Relaxed structures: Imma Ca3GeO(121) on Fd-3m Ge(110)

1 cell of Ca3GeO(121) on 3 of Ge(110), with [1-11] along [1-1-2]; the film is strained by +4.4% and +4.0% in the plane and −1.8% along its normal. The learned potential PET-MAD placed the film on the substrate, for up to three pairs of terminations. DFT then relaxed up to 6 Å on each side of the interface, with the rest of the substrate held and the rest of the film rigid, and the same atoms of each slab alone.

The interface (42 Ca, 80 Ge, 6 H and 14 O atoms), relaxed in r2SCAN+rVV10:
142
Lattice="4.0008 5.658 0 -8.0016 5.658 0 0 0 60.48" pbc="T T F"
H 0.011 1.942 7.872
H -6 5.136 7.869
H -1.999 5.136 7.869
H 2.002 5.136 7.869
H -3.99 7.6 7.872
H 0.011 7.6 7.872
Ge -3.997 2.852 9.114
Ge 0.004 2.852 9.114
Ge -1.997 4.229 9.114
Ge 2.004 4.229 9.114
Ge -3.997 8.509 9.114
Ge -1.997 9.887 9.114
Ge 0.004 1.418 11.085
Ge -5.998 5.659 11.086
Ge -1.997 5.659 11.086
Ge 2.004 5.659 11.086
Ge -3.997 7.076 11.085
Ge 0.004 7.076 11.085
Ge -3.999 2.829 13.088
Ge 0.002 2.829 13.088
Ge -5.999 4.246 13.088
Ge -1.998 4.246 13.088
Ge 2.003 4.246 13.088
Ge -3.999 8.487 13.088
Ge 0 1.415 15.089
Ge -6.001 5.658 15.089
Ge -2 5.658 15.089
Ge 2 5.658 15.089
Ge -4.001 7.072 15.089
Ge 0 7.072 15.089
Ge -4.001 2.829 17.089
Ge 0 2.829 17.089
Ge -6.001 4.244 17.089
Ge -2 4.244 17.089
Ge 2 4.244 17.089
Ge -4.001 8.487 17.089
Ge 0 1.415 19.089
Ge -6.001 5.658 19.089
Ge -2 5.658 19.089
Ge 2 5.658 19.089
Ge -4.001 7.072 19.089
Ge 0 7.072 19.089
Ge -4.001 2.829 21.09
Ge 0 2.829 21.09
Ge -6.001 4.244 21.09
Ge -2 4.244 21.09
Ge 2 4.244 21.09
Ge -4.001 8.487 21.09
Ge 0 1.415 23.09
Ge -6.001 5.658 23.09
Ge -2 5.658 23.09
Ge 2 5.658 23.09
Ge -4.001 7.072 23.09
Ge 0 7.072 23.09
Ge -0.014 2.81 25.074
Ge -2.009 4.244 25.068
Ge 1.989 4.221 25.071
Ge -4.007 8.479 25.081
Ge -0.008 8.484 25.132
Ge -2 9.898 25.136
Ge 0.053 1.346 27.016
Ge -1.997 5.671 27.036
Ge 1.945 5.771 27.007
Ge -4.037 7.045 27.038
Ge -5.973 5.552 27.246
Ge -0.05 7.185 27.237
Ge 1.957 3.844 28.431
Ge -0.033 2.762 29.026
Ge -1.865 4.36 29.052
Ge -4.048 8.42 29.125
Ge -3.721 2.848 29.446
Ge -2.012 9.898 29.503
Ca 3.185 5.927 30.169
Ca -2.012 6.907 30.403
Ge 0.772 7.186 31.71
Ca -5.093 7.294 31.745
Ca -0.751 4.079 31.819
Ge -2.911 10.154 31.975
O -3.117 6.034 32.059
O 1.141 3.009 32.234
Ca -4.087 4.323 33.076
Ca 2.179 4.561 33.32
Ca 0.39 1.646 33.727
Ca -2.056 7.063 33.678
Ge -0.932 4.428 35.124
O 3.088 5.885 35.113
Ca 1.179 7.462 35.069
O -0.88 8.704 35.121
Ge -4.865 7.383 35.194
Ca -2.934 9.976 35.23
Ca 1.846 4.448 36.58
Ca -3.84 4.663 36.577
Ca 0.053 1.461 36.911
Ca -1.635 7.34 36.908
Ca -4.778 7.465 38.293
O 1.114 3.065 38.376
O -2.887 5.893 38.375
Ge 1.123 7.307 38.368
Ge -2.895 10.134 38.378
Ca -0.994 4.319 38.459
Ca -4.14 4.449 39.844
Ca 2.175 4.663 39.841
Ca 0.38 1.683 40.172
Ca -1.933 7.12 40.175
Ge -0.88 4.476 41.642
O 3.129 5.894 41.639
Ge -4.863 7.308 41.632
Ca 1.238 7.466 41.557
O -0.872 8.724 41.64
Ca -2.98 9.977 41.723
Ca 1.876 4.45 43.108
Ca -3.811 4.664 43.105
Ca 0.082 1.463 43.439
Ca -1.606 7.342 43.436
Ca -4.749 7.467 44.821
O 1.143 3.067 44.903
O -2.858 5.895 44.903
Ge 1.153 7.308 44.896
Ge -2.866 10.135 44.906
Ca -0.965 4.32 44.987
Ca -4.111 4.45 46.372
Ca 2.205 4.665 46.369
Ca 0.41 1.685 46.7
Ca -1.904 7.122 46.703
Ge -0.866 4.478 48.148
O 3.183 5.896 48.131
Ge -4.838 7.314 48.137
Ca 1.27 7.464 48.113
O -0.867 8.703 48.13
Ca -2.962 9.958 48.207
Ca 1.919 4.429 49.499
Ca -3.832 4.681 49.495
Ca 0.161 1.421 50.121
Ca -1.614 7.355 50.119
Ca -0.91 4.326 51.333
Ge 1.233 7.308 51.308
Ca -4.739 7.402 51.309
Ge -2.824 10.061 51.332
O 1.35 3.293 51.384
O -3.001 5.612 51.392
Ca -4.152 4.02 52.589
Ca 2.479 4.908 52.584

The strained slab of Imma Ca3GeO(121) alone (42 Ca, 14 Ge and 14 O atoms), relaxed in r2SCAN+rVV10:
70
Lattice="4.0008 5.658 0 -8.0016 5.658 0 0 0 35.84" pbc="T T F"
Ca -0.252 1.207 6.965
Ca -1.618 7.752 6.964
O 0.871 2.825 8.168
Ca -1.019 4.41 8.239
O -2.781 6.165 8.164
Ca -4.896 7.416 8.207
Ge 1.063 7.367 8.228
Ge -2.993 10.12 8.247
Ca -4.127 4.431 9.435
Ca 2.079 4.656 9.438
Ca 0.254 1.73 10.045
Ca -2.001 7.14 10.046
Ge -0.962 4.479 11.405
O 3.033 5.887 11.419
Ge -4.937 7.321 11.391
Ca 1.147 7.451 11.355
O -0.921 8.742 11.42
Ca -3.038 10.015 11.456
Ca 1.801 4.45 12.861
Ca -3.886 4.664 12.858
Ca 0.008 1.463 13.192
Ca -1.68 7.342 13.189
Ge 1.078 7.309 14.649
Ca -4.823 7.467 14.574
O 1.069 3.067 14.656
Ca -1.039 4.32 14.74
O -2.932 5.895 14.656
Ge -2.94 10.135 14.659
Ca -4.185 4.45 16.125
Ca 2.13 4.665 16.122
Ca 0.335 1.685 16.453
Ca -1.978 7.122 16.456
Ca 1.192 7.468 17.838
Ge -0.925 4.478 17.923
O 3.084 5.896 17.92
Ge -4.908 7.309 17.913
O -0.917 8.726 17.92
Ca -3.025 9.979 18.004
Ca 1.831 4.451 19.389
Ca -3.856 4.666 19.386
Ca 0.037 1.465 19.72
Ca -1.651 7.344 19.717
Ca -4.794 7.469 21.102
O 1.098 3.068 21.184
O -2.903 5.897 21.184
Ge 1.107 7.31 21.177
Ge -2.911 10.137 21.187
Ca -1.01 4.322 21.268
Ca -4.156 4.452 22.653
Ca 2.16 4.667 22.65
Ca 0.364 1.686 22.981
Ca -1.949 7.123 22.983
Ge -0.911 4.48 24.429
O 3.138 5.897 24.412
Ge -4.883 7.316 24.418
Ca 1.225 7.465 24.394
O -0.912 8.704 24.411
Ca -3.007 9.959 24.488
Ca 1.874 4.431 25.78
Ca -3.877 4.683 25.776
Ca 0.116 1.422 26.401
Ca -1.659 7.357 26.4
Ca -0.955 4.328 27.614
Ge 1.188 7.31 27.588
Ca -4.784 7.404 27.59
Ge -2.869 10.063 27.613
O 1.305 3.295 27.665
O -3.046 5.614 27.672
Ca -4.197 4.022 28.87
Ca 2.433 4.909 28.865

The strained slab of Imma Ca3GeO(121) alone (42 Ca, 14 Ge and 14 O atoms), relaxed in r2SCAN+rVV10:
70
Lattice="4.0008 5.658 0 -8.0016 5.658 0 0 0 35.84" pbc="T T F"
Ca 1.42 5.248 6.944
Ca -2.525 8.089 6.869
O -3.664 6.497 8.126
O 0.308 3.653 8.172
Ca -1.851 4.855 8.226
Ca -5.769 7.767 8.222
Ge 0.092 7.593 8.25
Ge -3.92 10.375 8.255
Ca -0.88 1.85 9.378
Ca -4.943 4.846 9.546
Ca -2.841 7.626 9.888
Ca 1.036 4.735 10.045
Ge -1.837 4.855 11.408
O 2.192 6.334 11.412
Ge -5.8 7.647 11.37
Ca 0.303 7.879 11.364
O -1.812 9.116 11.41
Ca -3.858 10.504 11.455
Ca -0.65 2.193 12.855
Ca -2.748 7.483 12.858
Ca -4.966 4.796 13.189
Ca 1.139 5.165 13.186
Ge 0.188 7.754 14.646
Ca -5.697 7.901 14.571
O 0.193 3.502 14.653
Ca -1.923 4.762 14.737
O -3.808 6.331 14.653
Ge -3.809 10.566 14.656
Ca -0.752 1.839 16.122
Ca -2.655 7.865 16.119
Ca -4.866 5.179 16.45
Ca 1.031 4.81 16.452
Ca 0.3 7.915 17.835
Ge -1.813 4.922 17.92
O 2.189 6.345 17.917
Ge -5.817 7.768 17.91
O -1.812 9.174 17.917
Ca -3.928 10.434 18.001
Ca -0.658 2.221 19.383
Ca -2.756 7.511 19.386
Ca -4.974 4.824 19.716
Ca 1.131 5.193 19.713
Ca -5.705 7.929 21.099
O 0.184 3.53 21.181
O -3.816 6.36 21.181
Ge 0.18 7.782 21.174
Ge -3.817 10.594 21.184
Ca -1.931 4.79 21.265
Ca -0.76 1.867 22.65
Ca -2.663 7.893 22.647
Ca 1.023 4.838 22.98
Ca -4.874 5.207 22.977
O 2.171 6.346 24.406
Ge -5.882 7.814 24.447
Ca 0.312 7.974 24.379
O -1.825 9.223 24.41
Ge -1.872 4.998 24.459
Ca -3.964 10.412 24.476
Ca -4.935 5.098 25.966
Ca 0.949 5.065 25.964
Ca -0.736 1.98 26.235
Ca -2.628 7.744 26.246
Ge 0.233 7.819 27.579
Ge -3.826 10.567 27.598
Ca -1.925 4.789 27.702
Ca -5.711 7.939 27.672
O 0.388 3.842 27.762
O -4.026 6.066 27.771
Ca 1.53 5.482 28.945
Ca -5.202 4.465 28.957
